Relaxed structures: P-3m1 MgI2(0001) on Pnma CuSbS2(001)

3 cells of MgI2(0001) on 2 of CuSbS2(001), with [01-10] along [1-10]; the film is strained by +4.7% and −3.1% in the plane and −0.2% along its normal. The learned potential PET-MAD placed the film on the substrate, for up to three pairs of terminations. DFT then relaxed up to 6 Å on each side of the interface, with the rest of the substrate held and the rest of the film rigid, and the same atoms of each slab alone.

The interface (16 Cu, 18 I, 9 Mg, 32 S and 16 Sb atoms), relaxed in r2SCAN+rVV10:
91
Lattice="3.7688 6.0424 0 -3.7688 6.0424 0 0 0 60.48" pbc="T T F"
Sb 0.948 4.495 6.77
Sb 0.948 10.537 6.77
S -2.822 6.824 7.149
S 0.947 6.824 7.149
Cu -0.935 7.538 8.217
Cu 2.834 7.538 8.217
S -0.938 3.757 8.347
S -0.938 9.799 8.347
S -0.946 6.808 10.382
S 2.822 6.808 10.382
Cu -0.943 4.528 10.481
Cu -0.943 10.571 10.481
S 0.942 3.773 11.54
S 0.942 9.816 11.54
Sb -2.827 7.412 12.024
Sb 0.942 7.412 12.024
Sb -0.942 4.672 13.857
Sb 2.827 4.672 13.857
S -0.942 2.269 14.342
S -0.942 8.311 14.342
Cu 0.942 1.515 15.425
Cu 0.942 7.557 15.425
S -2.827 5.284 15.511
S 0.942 5.284 15.511
S 0.942 2.263 17.578
S 0.942 8.305 17.578
Cu -2.827 4.536 17.664
Cu 0.942 4.536 17.664
S -0.942 5.29 18.748
S 2.827 5.29 18.748
Sb -0.942 1.651 19.232
Sb -0.942 7.694 19.232
Sb 0.942 4.391 21.065
Sb 0.942 10.434 21.065
S -2.827 6.795 21.549
S 0.942 6.795 21.549
Cu -0.942 7.549 22.633
Cu 2.827 7.549 22.633
S -0.942 3.78 22.719
S -0.942 9.822 22.719
S -0.942 6.801 24.786
S 2.827 6.801 24.786
Cu -0.942 4.527 24.872
Cu -0.942 10.57 24.872
S 0.942 3.773 25.955
S 0.942 9.816 25.955
Sb -2.827 7.412 26.44
Sb 0.942 7.412 26.44
Sb -0.942 4.672 28.273
Sb 2.827 4.672 28.273
S -0.942 2.269 28.757
S -0.942 8.311 28.757
Cu -2.826 7.54 29.826
S -2.826 5.27 29.928
S 0.942 5.289 29.919
Cu 0.942 7.567 29.865
S 0.94 2.317 31.932
S 0.939 8.364 31.991
Cu -2.827 4.579 32.11
Cu 0.941 4.576 32.083
S -0.934 5.269 33.164
S 2.816 5.27 33.161
Sb -0.914 1.571 33.515
Sb -0.975 7.613 33.517
I 0.959 3.643 36.767
I -2.806 5.649 36.779
I 0.964 7.657 36.842
Mg -0.317 5.627 38.448
Mg -0.326 9.699 38.443
Mg -0.258 1.623 38.461
I -1.557 3.632 40.106
I 2.214 5.651 40.112
I -1.551 7.664 40.112
I 0.888 3.635 43.63
I -2.881 5.649 43.63
I 0.888 7.664 43.63
Mg -0.357 1.622 45.289
Mg -0.357 5.65 45.289
Mg -0.357 9.678 45.289
I -1.602 3.636 46.946
I 2.167 5.651 46.946
I -1.602 7.665 46.946
I 0.845 3.629 50.462
I -2.923 5.643 50.462
I 0.845 7.657 50.462
Mg -0.402 1.616 52.113
Mg -0.402 5.644 52.113
Mg -0.402 9.673 52.113
I -1.647 3.631 53.757
I 2.122 5.645 53.757
I -1.647 7.659 53.757

The strained slab of P-3m1 MgI2(0001) alone (18 I and 9 Mg atoms), relaxed in r2SCAN+rVV10:
27
Lattice="3.7688 6.0424 0 -3.7688 6.0424 0 0 0 30.24" pbc="T T F"
I 0.943 3.634 6.651
I -2.827 5.647 6.651
I 0.942 7.663 6.65
Mg -0.302 1.622 8.3
Mg -0.303 5.651 8.299
Mg -0.302 9.679 8.301
I -1.552 3.635 9.951
I 2.216 5.65 9.951
I -1.553 7.662 9.951
I 0.892 3.635 13.463
I -2.877 5.649 13.463
I 0.892 7.663 13.463
Mg -0.352 1.622 15.122
Mg -0.352 5.65 15.122
Mg -0.352 9.678 15.122
I -1.597 3.636 16.779
I 2.172 5.65 16.779
I -1.597 7.664 16.779
I 0.85 3.629 20.294
I -2.919 5.643 20.294
I 0.85 7.657 20.294
Mg -0.398 1.616 21.946
Mg -0.398 5.644 21.946
Mg -0.398 9.673 21.946
I -1.643 3.631 23.59
I 2.126 5.645 23.59
I -1.643 7.659 23.59

The interface (16 Cu, 18 I, 9 Mg, 32 S and 16 Sb atoms), relaxed in r2SCAN+rVV10:
91
Lattice="3.7688 6.0424 0 -3.7688 6.0424 0 0 0 60.48" pbc="T T F"
S 0.941 2.344 6.802
S 0.941 8.387 6.802
Cu 0.945 4.447 7.468
Cu 0.945 10.49 7.468
S -0.94 5.472 7.894
S 2.829 5.472 7.894
Sb -0.942 1.808 8.445
Sb -0.942 7.851 8.445
Sb 0.94 4.441 10.427
Sb 0.94 10.484 10.427
S -2.827 6.83 10.887
S 0.942 6.83 10.887
S -0.942 3.78 12.039
Cu -0.942 7.549 11.953
Cu 2.827 7.549 11.953
S -0.942 9.822 12.039
S -0.942 6.801 14.106
S 2.827 6.801 14.106
Cu -0.942 4.527 14.192
Cu -0.942 10.57 14.192
S 0.942 3.773 15.275
S 0.942 9.816 15.275
Sb -2.827 7.412 15.76
Sb 0.942 7.412 15.76
Sb -0.942 4.672 17.593
Sb 2.827 4.672 17.593
S -0.942 2.269 18.077
S -0.942 8.311 18.077
Cu 0.942 1.515 19.161
S -2.827 5.284 19.247
S 0.942 5.284 19.247
Cu 0.942 7.557 19.161
S 0.942 2.263 21.313
S 0.942 8.305 21.313
Cu -2.827 4.536 21.4
Cu 0.942 4.536 21.4
S -0.942 5.29 22.483
S 2.827 5.29 22.483
Sb -0.942 1.651 22.967
Sb -0.942 7.694 22.967
Sb 0.942 4.391 24.8
Sb 0.942 10.434 24.8
S -2.827 6.795 25.285
S 0.942 6.795 25.285
Cu -0.942 7.549 26.368
Cu 2.827 7.549 26.368
S -0.942 3.78 26.454
S -0.942 9.822 26.454
S -0.942 6.801 28.521
S 2.827 6.801 28.521
Cu -0.942 4.527 28.607
Cu -0.942 10.57 28.607
S 0.946 3.808 29.7
S 0.939 9.851 29.701
Sb -2.827 7.46 30.147
Sb 0.943 7.46 30.148
Sb -0.94 4.787 32.088
Sb 2.827 4.769 32.141
S -0.942 2.385 32.598
S -0.94 8.442 32.708
Cu -2.835 7.461 33.202
Cu 0.954 7.459 33.207
S -2.801 5.316 33.744
S 0.918 5.314 33.749
I -0.929 3.16 36.724
I -0.93 7.208 36.734
I 2.849 5.184 36.818
Mg 1.571 3.161 38.417
Mg -2.171 5.18 38.409
Mg 1.585 7.213 38.421
I 0.338 1.16 40.078
I 0.314 5.186 40.067
I 0.335 9.208 40.076
I -0.997 3.174 43.595
I 2.772 5.188 43.595
I -0.997 7.203 43.595
Mg 1.527 3.175 45.255
Mg -2.242 5.189 45.255
Mg 1.527 7.203 45.255
I 0.282 1.161 46.911
I 0.282 5.189 46.911
I 0.283 9.218 46.911
I -1.039 3.168 50.427
I 2.73 5.182 50.427
I -1.039 7.196 50.427
Mg 1.482 3.169 52.078
Mg -2.287 5.183 52.078
Mg 1.482 7.197 52.078
I 0.237 1.156 53.723
I 0.237 5.184 53.723
I 0.237 9.212 53.723
